Relaxed structures from a DFT study of an ordered monolayer of the carboxylic acid C11H5F17O2 (R-COOH → RCOO* + H*, R = 1H,1H,2H,2H-perfluorodecyl, H* on a surface anion) on bare Cu2O(111)

They can include metastable forms, forms that only their symmetry keeps from distorting, and reference structures, such as a clean host or a free molecule. Many lattices were held, and may come from another functional. Learned potentials proposed many of the starting structures, and made any amorphous part.

A slab (11 C, 32 Cu, 17 F, 5 H and 18 O atoms), relaxed in rev-vdW-DF2 with the first 24 atoms held:
83
Lattice="0 10.3618 0 -5.9824 0 0 0 0 42" pbc="T T F"
O -2.482 1.739 1
O -5.474 6.92 1
Cu -1.04 2.603 1.627
Cu -4.031 7.784 1.627
Cu -2.604 0.077 1.687
Cu -3.858 2.662 1.716
Cu -5.595 5.258 1.687
Cu -0.867 7.843 1.716
O -5.477 3.472 2.111
O -2.486 8.653 2.111
Cu -2.011 4.684 2.224
Cu -5.002 9.865 2.224
O -0.15 0.395 3.472
O -3.141 5.576 3.472
Cu -5.933 3.676 3.914
Cu -2.941 8.857 3.914
Cu -4.649 1.229 4.211
Cu -1.657 1.218 4.158
Cu -4.649 6.399 4.158
Cu -1.658 6.41 4.211
Cu -3.211 3.872 4.253
Cu -0.219 9.053 4.253
O -3.14 2.11 4.836
O -0.149 7.291 4.836
O -0.305 3.86 5.76
O -3.213 9.009 5.766
Cu -0.233 2.103 6.397
Cu -4.803 4.716 6.513
Cu -1.785 4.723 6.517
Cu -3.256 7.296 6.525
Cu -4.683 9.885 6.496
Cu -1.707 9.872 6.451
Cu -3.374 2.193 6.696
Cu -0.27 7.285 6.677
O -0.21 0.375 7.147
O -3.299 5.561 7.237
O -3.714 2.315 8.548
O -0.366 7.368 8.522
Cu -1.029 1.116 8.69
Cu -4.749 8.32 8.726
Cu -1.894 8.341 8.905
Cu -0.573 5.586 9.031
Cu -3.46 0.553 9.075
Cu -5.327 3.078 9.097
Cu -3.435 5.946 9.059
Cu -2.194 3.161 9.211
O -3.361 9.176 9.656
O -0.724 3.978 9.893
O -3.935 6.038 10.854
H -3.638 8.571 10.891
C -4.29 6.842 11.755
O -4.024 8.113 11.799
H -5.516 4.417 11.938
F -4.716 2.122 12.478
H -0.16 6.841 12.719
C -5.369 4.839 12.945
C -5.165 6.353 12.881
F -3.007 4.382 13.007
F -2.28 1.627 13.182
H -0.293 4.613 13.529
C -4.22 4.142 13.636
C -4.395 2.599 13.725
F -1.964 9.298 13.729
H -4.788 6.767 13.828
F -4.428 10.17 14.021
C -3.139 1.805 14.233
F -2.055 6.724 14.547
F -5.452 2.351 14.563
C -3.501 0.4 14.828
F -4.095 4.621 14.931
C -2.274 9.793 14.965
F -2.5 2.525 15.199
F -1.201 0.125 15.44
F -0.357 7.793 15.501
C -1.637 7.356 15.685
F -3.848 8.183 15.792
C -2.554 8.59 15.941
F -4.037 0.582 16.073
F -0.988 5.184 16.378
C -1.609 6.295 16.834
F -2.862 5.972 17.219
F -2.371 9.013 17.225
F -0.925 6.763 17.899

A slab (11 C, 32 Cu, 17 F, 5 H and 18 O atoms), relaxed in rev-vdW-DF2 with the first 24 atoms held:
83
Lattice="0 10.3618 0 -5.9824 0 0 0 0 42" pbc="T T F"
O -2.482 1.739 1
O -5.474 6.92 1
Cu -1.04 2.603 1.627
Cu -4.031 7.784 1.627
Cu -2.604 0.077 1.687
Cu -3.858 2.662 1.716
Cu -5.595 5.258 1.687
Cu -0.867 7.843 1.716
O -5.477 3.472 2.111
O -2.486 8.653 2.111
Cu -2.011 4.684 2.224
Cu -5.002 9.865 2.224
O -0.15 0.395 3.472
O -3.141 5.576 3.472
Cu -5.933 3.676 3.914
Cu -2.941 8.857 3.914
Cu -4.649 1.229 4.211
Cu -1.657 1.218 4.158
Cu -4.649 6.399 4.158
Cu -1.658 6.41 4.211
Cu -3.211 3.872 4.253
Cu -0.219 9.053 4.253
O -3.14 2.11 4.836
O -0.149 7.291 4.836
O -0.289 3.831 5.759
O -3.165 9.037 5.782
Cu -3.217 7.283 6.432
Cu -0.211 2.126 6.53
Cu -4.787 4.682 6.499
Cu -1.779 4.702 6.463
Cu -4.637 9.915 6.536
Cu -1.673 9.896 6.533
Cu -3.149 2.127 6.679
Cu -0.054 7.356 6.699
O -3.287 5.549 7.156
O -0.167 0.396 7.251
O -3.181 2.227 8.524
O -5.855 7.431 8.565
Cu -4.784 3.136 8.811
Cu -2.561 6.185 8.792
Cu -3.014 0.424 8.977
Cu -1.663 3.19 8.98
Cu -0.144 0.76 9.082
Cu -0.111 5.677 9.129
Cu -4.244 8.221 9.083
Cu -1.409 8.303 9.156
O -0.181 3.957 9.769
O -2.863 9.167 9.816
O -5.866 0.78 10.934
H -5.876 3.299 11.033
C -5.463 1.509 11.877
O -5.523 2.81 11.918
H -3.59 9.839 11.939
H -5.125 9.14 12.491
F -2.146 7.913 12.686
C -4.307 9.82 12.778
C -4.855 0.855 13.089
F -4.062 6.992 13.348
H -4.075 1.525 13.484
F -1.407 5.441 13.473
C -3.029 7.812 13.731
H -5.641 0.8 13.863
C -3.615 9.237 13.989
F -2.556 10.042 14.389
F -1.195 2.905 14.733
C -1.953 5.614 14.714
F -3.11 4.895 14.785
C -2.286 7.133 14.931
F -1.107 7.794 15.144
F -4.49 9.174 15.054
F -5.663 5.36 15.393
F -4.785 2.729 15.724
C -0.947 5.045 15.783
C -1.047 3.489 15.963
F -3.064 7.234 16.047
F -0.645 0.633 16.357
C -5.775 2.853 16.655
F -2.148 3.208 16.718
F -1.191 5.62 16.995
C -0.043 1.436 17.267
F -4.837 0.894 17.608
F -5.339 3.667 17.659
F -0.817 1.511 18.368

A slab (32 Cu and 16 O atoms), relaxed in rev-vdW-DF2 with the first 24 atoms held:
48
Lattice="0 10.3618 0 -5.9824 0 0 0 0 42" pbc="T T F"
O -2.482 1.739 1
O -5.474 6.92 1
Cu -1.04 2.603 1.627
Cu -4.031 7.784 1.627
Cu -2.604 0.077 1.687
Cu -3.858 2.662 1.716
Cu -5.595 5.258 1.687
Cu -0.867 7.843 1.716
O -5.477 3.472 2.111
O -2.486 8.653 2.111
Cu -2.011 4.684 2.224
Cu -5.002 9.865 2.224
O -0.15 0.395 3.472
O -3.141 5.576 3.472
Cu -5.933 3.676 3.914
Cu -2.941 8.857 3.914
Cu -4.649 1.229 4.211
Cu -1.657 1.218 4.158
Cu -4.649 6.399 4.158
Cu -1.658 6.41 4.211
Cu -3.211 3.872 4.253
Cu -0.219 9.053 4.253
O -3.14 2.11 4.836
O -0.149 7.291 4.836
O -0.338 3.851 5.748
O -3.137 9.028 5.776
Cu -0.2 2.093 6.376
Cu -3.242 7.266 6.397
Cu -4.853 4.727 6.496
Cu -1.84 4.704 6.455
Cu -4.593 9.921 6.514
Cu -1.621 9.878 6.461
Cu -3.343 2.234 6.693
Cu -0.077 7.414 6.697
O -0.131 0.386 7.175
O -3.339 5.552 7.177
O -3.609 2.419 8.548
O -5.923 7.585 8.562
Cu -0.836 1.268 8.712
Cu -2.734 6.426 8.764
Cu -3.232 0.659 9.033
Cu -5.216 3.237 9.034
Cu -4.32 8.411 9.041
Cu -2.074 3.331 9.096
Cu -0.325 5.831 9.055
Cu -1.483 8.504 9.08
O -2.937 9.374 9.743
O -0.615 4.183 9.766
